Relaxed surfaces of TiHfC2 (R-3m)

Miller indices refer to the conventional cell with roughly a = 3.2 Å, c = 15.5 Å. A slab's termination, or an adsorbate's site, needn't be the most stable one. Unless it was free, the lattice is the bulk crystal's, which may come from another functional.

A (10-14) slab with H added as an adsorbate (C16HHf8Ti8), relaxed in RPBE with the first 16 atoms held:
33
Lattice="-6.4148 0 0 -3.2074 -6.3926 0 0 0 21.8662" pbc="T T F"
C -6.415 -3.141 6.243
C -3.207 -3.141 6.243
Hf -8.018 -4.811 6.324
Hf -4.811 -4.811 6.324
C -6.415 -0.064 6.29
C -3.207 -0.064 6.29
Ti -4.811 -1.583 6.428
Ti -1.604 -1.583 6.428
C -4.811 -1.543 8.526
C -1.604 -1.543 8.526
Ti -6.415 -6.382 8.576
Ti -3.207 -6.382 8.576
C -8.018 -4.848 8.569
C -4.811 -4.848 8.569
Hf -6.415 -3.204 8.562
Hf -3.207 -3.204 8.562
C -6.421 -6.331 10.81
C -3.201 -6.331 10.81
Ti -8.018 -4.805 10.768
Ti -4.811 -4.789 10.774
C -6.413 -3.239 10.848
C -3.21 -3.239 10.848
Hf -4.811 -1.586 10.816
Hf -1.604 -1.576 10.794
Ti -6.464 -3.223 12.913
Ti -3.159 -3.223 12.913
Hf -6.387 -6.332 13.026
Hf -3.235 -6.332 13.026
C -8.018 -4.708 13.071
C -4.811 -4.722 13.083
C -1.604 -1.643 13.119
C -4.811 -1.631 13.17
H -4.811 -1.896 14.262

A (10-14) slab with Cl added as an adsorbate (C16ClHf8Ti8), relaxed in RPBE with the first 16 atoms held:
33
Lattice="-6.4148 0 0 -3.2074 -6.3926 0 0 0 21.8662" pbc="T T F"
C -6.415 -3.141 6.243
C -3.207 -3.141 6.243
Hf -8.018 -4.811 6.324
Hf -4.811 -4.811 6.324
C -6.415 -0.064 6.29
C -3.207 -0.064 6.29
Ti -4.811 -1.583 6.428
Ti -1.604 -1.583 6.428
C -4.811 -1.543 8.526
C -1.604 -1.543 8.526
Ti -6.415 -6.382 8.576
Ti -3.207 -6.382 8.576
C -8.018 -4.848 8.569
C -4.811 -4.848 8.569
Hf -6.415 -3.204 8.562
Hf -3.207 -3.204 8.562
C -6.415 -6.334 10.802
C -3.207 -6.327 10.762
Ti -8.042 -4.808 10.816
Ti -4.788 -4.808 10.816
C -6.415 -3.231 10.831
C -3.207 -3.25 10.833
Hf -4.825 -1.565 10.821
Hf -1.59 -1.565 10.821
Ti -6.415 -3.23 12.928
Ti -3.207 -3.19 12.938
C -7.998 -4.722 13.016
C -4.832 -4.722 13.016
Hf -6.415 -6.375 13.059
C -4.788 -1.673 13.095
C -1.627 -1.673 13.095
Hf -3.207 -6.384 13.325
Cl -3.205 -6.297 15.742

A (10-14) slab with Cl added as an adsorbate (C16ClHf8Ti8), relaxed in RPBE with the first 16 atoms held:
33
Lattice="-6.4148 0 0 -3.2074 -6.3926 0 0 0 21.8662" pbc="T T F"
C -6.415 -3.141 6.243
C -3.207 -3.141 6.243
Hf -8.018 -4.811 6.324
Hf -4.811 -4.811 6.324
C -6.415 -0.064 6.29
C -3.207 -0.064 6.29
Ti -4.811 -1.583 6.428
Ti -1.604 -1.583 6.428
C -4.811 -1.543 8.526
C -1.604 -1.543 8.526
Ti -6.415 -6.382 8.576
Ti -3.207 -6.382 8.576
C -8.018 -4.848 8.569
C -4.811 -4.848 8.569
Hf -6.415 -3.204 8.562
Hf -3.207 -3.204 8.562
C -6.414 -6.33 10.809
C -3.208 -6.33 10.809
Ti -8.018 -4.805 10.817
Ti -4.811 -4.816 10.806
C -6.413 -3.24 10.822
C -3.209 -3.24 10.822
Hf -4.811 -1.566 10.812
Hf -1.604 -1.56 10.823
C -8.018 -4.65 12.943
Ti -6.409 -3.21 12.911
Ti -3.214 -3.21 12.911
C -4.811 -1.749 13.031
C -4.811 -4.758 13.056
C -1.604 -1.627 13.122
Hf -9.605 -6.378 13.183
Hf -6.432 -6.378 13.183
Cl -8.018 -6.339 15.39
